Relaxed structures from a DFT study of Pd on Si's site next to interstitial H in Si (Fd-3m)

They can include metastable forms, forms that only their symmetry keeps from distorting, and reference structures, such as a clean host or a free molecule. Many lattices were held, and may come from another functional. Learned potentials proposed many of the starting structures, and made any amorphous part.

A supercell with the defect (1 H, 1 Pd and 215 Si atoms, charge +1), relaxed in r2SCAN:
217
Lattice="16.3327 0 0 0 0 16.3327 0 -16.3327 0" pbc="T T T"
H 15.789 -1.876 0.514
Si 0.639 -15.661 0.581
Si 6.125 -15.657 0.676
Si 11.607 -15.665 0.662
Si 3.395 -12.935 0.672
Si 8.857 -12.942 0.677
Si 14.29 -12.916 0.669
Si 0.683 -10.204 0.677
Si 6.125 -10.217 0.678
Si 11.564 -10.209 0.679
Si 3.405 -7.489 0.685
Si 8.843 -7.487 0.685
Si 14.287 -7.497 0.688
Si 0.661 -4.779 0.707
Si 6.123 -4.759 0.682
Si 11.573 -4.776 0.7
Si 3.393 -2.04 0.678
Si 8.854 -2.043 0.681
Si 14.252 -2.259 0.898
Si 4.748 -14.305 2.028
Si 10.231 -14.305 2.029
Si 15.632 -14.312 2.003
Si 2.04 -11.573 2.031
Si 7.485 -11.584 2.035
Si 12.926 -11.566 2.039
Si 4.768 -8.854 2.04
Si 10.195 -8.859 2.043
Si 15.654 -8.853 2.044
Si 2.046 -6.134 2.05
Si 7.482 -6.125 2.043
Si 4.757 -3.402 2.041
Si 10.209 -3.407 2.046
Si 1.975 -0.7 1.995
Si 7.488 -0.683 2.037
Si 12.92 -6.156 2.06
Si 12.945 -0.676 2.068
Si 15.626 -3.58 2.219
Si 3.366 -15.664 3.375
Si 8.859 -15.661 3.392
Si 14.306 -15.653 3.416
Si 0.685 -12.947 3.38
Si 6.118 -12.944 3.393
Si 11.573 -12.935 3.397
Si 3.407 -10.217 3.399
Si 8.837 -10.221 3.402
Si 14.289 -10.212 3.402
Si 0.681 -7.498 3.41
Si 6.124 -7.49 3.404
Si 11.551 -7.508 3.412
Si 3.403 -4.767 3.406
Si 8.844 -4.768 3.407
Si 0.661 -2.068 3.417
Si 11.573 -2.061 3.414
Si 6.123 -2.044 3.397
Si 14.251 -4.89 3.529
Si 7.489 -14.3 4.749
Si 15.648 -11.582 4.75
Si 4.747 -0.689 4.744
Si 2.034 -14.3 4.754
Si 12.93 -14.291 4.764
Si 4.767 -11.577 4.756
Si 10.205 -11.578 4.759
Si 2.048 -8.856 4.762
Si 7.484 -8.852 4.764
Si 12.926 -8.859 4.77
Si 15.663 -6.196 4.835
Si 4.765 -6.128 4.766
Si 10.202 -6.131 4.77
Si 2.046 -3.411 4.773
Si 7.482 -3.404 4.764
Si 12.92 -3.422 4.795
Si 10.209 -0.687 4.765
Si 15.654 -0.691 4.777
Si 0.682 -15.656 6.127
Si 6.12 -15.655 6.107
Si 11.569 -15.657 6.122
Si 3.403 -12.935 6.114
Si 8.841 -12.936 6.117
Si 14.292 -12.933 6.123
Si 0.683 -10.217 6.117
Si 6.122 -10.212 6.123
Si 11.562 -10.217 6.125
Si 3.402 -7.488 6.127
Si 8.841 -7.491 6.13
Si 0.681 -4.772 6.137
Si 6.124 -4.765 6.128
Si 11.551 -4.773 6.147
Si 3.405 -2.046 6.128
Si 8.843 -2.046 6.126
Si 14.287 -2.049 6.135
Si 14.281 -7.526 6.165
Si 4.771 -14.292 7.472
Si 10.205 -14.294 7.478
Si 15.655 -14.29 7.482
Si 2.047 -11.569 7.475
Si 7.488 -11.57 7.481
Si 12.93 -11.571 7.483
Si 15.655 -8.863 7.502
Si 4.765 -8.846 7.485
Si 10.208 -8.848 7.487
Si 2.048 -6.123 7.494
Si 7.484 -6.125 7.491
Si 12.926 -6.131 7.498
Si 4.768 -3.401 7.492
Si 10.195 -3.404 7.498
Si 15.654 -3.406 7.491
Si 2.048 -0.68 7.484
Si 7.481 -0.684 7.482
Si 12.927 -0.681 7.487
Si 3.415 -15.65 8.836
Si 8.847 -15.65 8.844
Si 14.29 -15.649 8.84
Si 0.684 -12.923 8.834
Si 6.126 -12.929 8.84
Si 11.562 -12.93 8.839
Si 3.402 -10.205 8.843
Si 8.845 -10.207 8.846
Si 14.286 -10.207 8.846
Si 0.683 -2.039 8.843
Si 11.564 -2.041 8.848
Si 0.684 -7.478 8.855
Si 6.122 -7.484 8.851
Si 11.562 -7.486 8.856
Si 3.407 -4.761 8.855
Si 8.837 -4.763 8.86
Si 14.289 -4.763 8.851
Si 6.125 -2.04 8.856
Si 2.061 -14.276 10.183
Si 7.488 -14.288 10.203
Si 12.932 -14.284 10.197
Si 4.77 -11.562 10.2
Si 10.209 -11.567 10.205
Si 15.663 -11.546 10.185
Si 2.047 -8.836 10.208
Si 7.488 -8.842 10.209
Si 12.93 -8.844 10.21
Si 4.767 -6.118 10.216
Si 10.205 -6.12 10.216
Si 15.648 -6.111 10.221
Si 2.041 -3.392 10.212
Si 7.485 -3.397 10.223
Si 12.926 -3.4 10.205
Si 4.764 -0.673 10.212
Si 10.214 -0.679 10.214
Si 15.657 -0.672 10.197
Si 0.693 -15.628 11.531
Si 14.282 -12.882 11.521
Si 6.132 -15.65 11.567
Si 11.58 -15.639 11.572
Si 3.411 -12.922 11.56
Si 8.847 -12.927 11.565
Si 0.684 -10.196 11.562
Si 6.126 -10.201 11.567
Si 11.562 -10.2 11.569
Si 3.403 -7.475 11.574
Si 8.841 -7.479 11.575
Si 14.292 -7.484 11.572
Si 6.118 -4.754 11.583
Si 11.573 -4.759 11.574
Si 0.685 -4.741 11.585
Si 3.395 -2.033 11.574
Si 8.857 -2.038 11.581
Si 14.29 -2.03 11.555
Si 15.687 -14.202 12.841
Si 4.775 -14.282 12.92
Si 10.211 -14.289 12.928
Si 7.488 -11.564 12.927
Si 12.932 -11.558 12.923
Si 2.061 -11.544 12.914
Si 4.771 -8.833 12.93
Si 10.205 -8.839 12.933
Si 15.655 -8.843 12.929
Si 2.034 -6.115 12.939
Si 7.49 -6.111 12.939
Si 12.93 -6.125 12.93
Si 4.748 -3.39 12.944
Si 10.231 -3.391 12.944
Si 7.49 -0.678 12.933
Si 12.972 -0.662 12.938
Si 2.027 -0.645 12.924
Si 15.632 -3.364 12.951
Si 14.397 -15.553 14.192
Si 8.856 -15.654 14.293
Si 3.413 -15.64 14.279
Si 0.692 -12.892 14.266
Si 6.132 -12.929 14.288
Si 11.58 -12.933 14.278
Si 3.415 -10.197 14.289
Si 8.847 -10.206 14.289
Si 14.29 -10.201 14.288
Si 0.682 -7.488 14.295
Si 6.12 -7.468 14.294
Si 11.569 -7.483 14.296
Si 8.859 -4.754 14.299
Si 14.306 -4.777 14.292
Si 3.366 -4.736 14.302
Si 6.125 -2.037 14.295
Si 11.607 -2.023 14.304
Si 0.64 -1.943 14.3
Si 2.027 -14.285 15.616
Si 7.49 -14.295 15.649
Si 12.972 -14.299 15.633
Si 4.764 -11.573 15.645
Si 15.657 -11.558 15.643
Si 12.945 -3.429 15.647
Si 4.757 -0.677 15.649
Si 10.214 -11.575 15.651
Si 2.048 -8.846 15.651
Si 7.481 -8.844 15.655
Si 12.927 -8.848 15.653
Si 4.747 -6.106 15.66
Si 10.21 -6.126 15.659
Si 15.654 -6.138 15.662
Si 1.976 -3.356 15.671
Si 7.488 -3.399 15.654
Si 10.221 -0.683 15.654
Pd 15.411 -0.705 15.676
